Relaxed surfaces of Ni2SbSn (Pmma)

Miller indices refer to the conventional cell with roughly a = 5.0 Å, b = 3.9 Å, c = 6.8 Å. A slab's termination, or an adsorbate's site, needn't be the most stable one. Unless it was free, the lattice is the bulk crystal's, which may come from another functional.

A (011) slab (12 Ni, 6 Sb and 6 Sn atoms), relaxed in RPBE:
24
Lattice="5.1541 0 0 0 8.0306 0 0 0 23.5669" pbc="T T F"
Sn 3.866 4.049 7.237
Sb 3.866 0.008 7.264
Ni 2.59 2.006 8.335
Ni 5.141 2.006 8.335
Ni 2.598 6.053 8.424
Ni 5.133 6.053 8.424
Sn 1.289 0.033 9.424
Sb 1.289 4.008 9.356
Sn 3.866 2.006 10.609
Sb 3.866 6.031 10.678
Ni 0 0 11.783
Ni 2.577 0 11.783
Ni 0 4.015 11.783
Ni 2.577 4.015 11.783
Sb 1.289 1.999 12.889
Sn 1.289 6.024 12.958
Sn 3.866 7.997 14.143
Sb 3.866 4.023 14.211
Ni 0.021 1.978 15.143
Ni 2.556 1.978 15.143
Ni 0.013 6.025 15.232
Ni 2.564 6.025 15.232
Sn 1.289 3.982 16.33
Sb 1.289 8.022 16.303

A (011) slab with H added as an adsorbate (1 H, 12 Ni, 6 Sb and 6 Sn atoms), relaxed in RPBE with the first 16 atoms held:
25
Lattice="5.1541 0 0 0 8.0306 0 0 0 23.5669" pbc="T T F"
Sb 3.866 0.008 6.014
Sn 3.866 4.049 5.987
Ni 2.59 2.006 7.085
Ni 5.141 2.006 7.085
Ni 2.598 6.053 7.174
Ni 5.133 6.053 7.174
Sb 1.289 4.008 8.106
Sn 1.289 0.033 8.174
Sn 3.866 2.006 9.359
Sb 3.866 6.031 9.428
Ni 0 0 10.533
Ni 2.577 0 10.533
Ni 0 4.015 10.533
Ni 2.577 4.015 10.533
Sb 1.289 1.999 11.639
Sn 1.289 6.024 11.708
Sb 3.866 4.024 12.896
Sn 3.866 8.021 12.864
Ni 0.011 1.989 13.883
Ni 2.566 1.989 13.883
Ni 0 6.045 14.064
Ni 2.577 6.045 14.064
Sb 1.289 0.058 15.07
Sn 1.289 3.972 15.059
H 3.866 6.149 15.067

A (011) slab with H added as an adsorbate (1 H, 12 Ni, 6 Sb and 6 Sn atoms), relaxed in RPBE with the first 16 atoms held:
25
Lattice="5.1541 0 0 0 8.0306 0 0 0 23.5669" pbc="T T F"
Sb 3.866 0.008 6.014
Sn 3.866 4.049 5.987
Ni 2.59 2.006 7.085
Ni 5.141 2.006 7.085
Ni 2.598 6.053 7.174
Ni 5.133 6.053 7.174
Sb 1.289 4.008 8.106
Sn 1.289 0.033 8.174
Sn 3.866 2.006 9.359
Sb 3.866 6.031 9.428
Ni 0 0 10.533
Ni 2.577 0 10.533
Ni 0 4.015 10.533
Ni 2.577 4.015 10.533
Sb 1.289 1.999 11.639
Sn 1.289 6.024 11.708
Sn 3.866 8 12.894
Sb 3.87 4.02 12.951
Ni 0.018 1.985 13.903
Ni 2.563 1.987 13.899
Ni 0.011 6.017 13.988
Ni 2.57 6.014 13.984
Sb 1.293 8.025 15.026
Sn 1.291 3.984 15.057
H 1.278 3.969 16.814
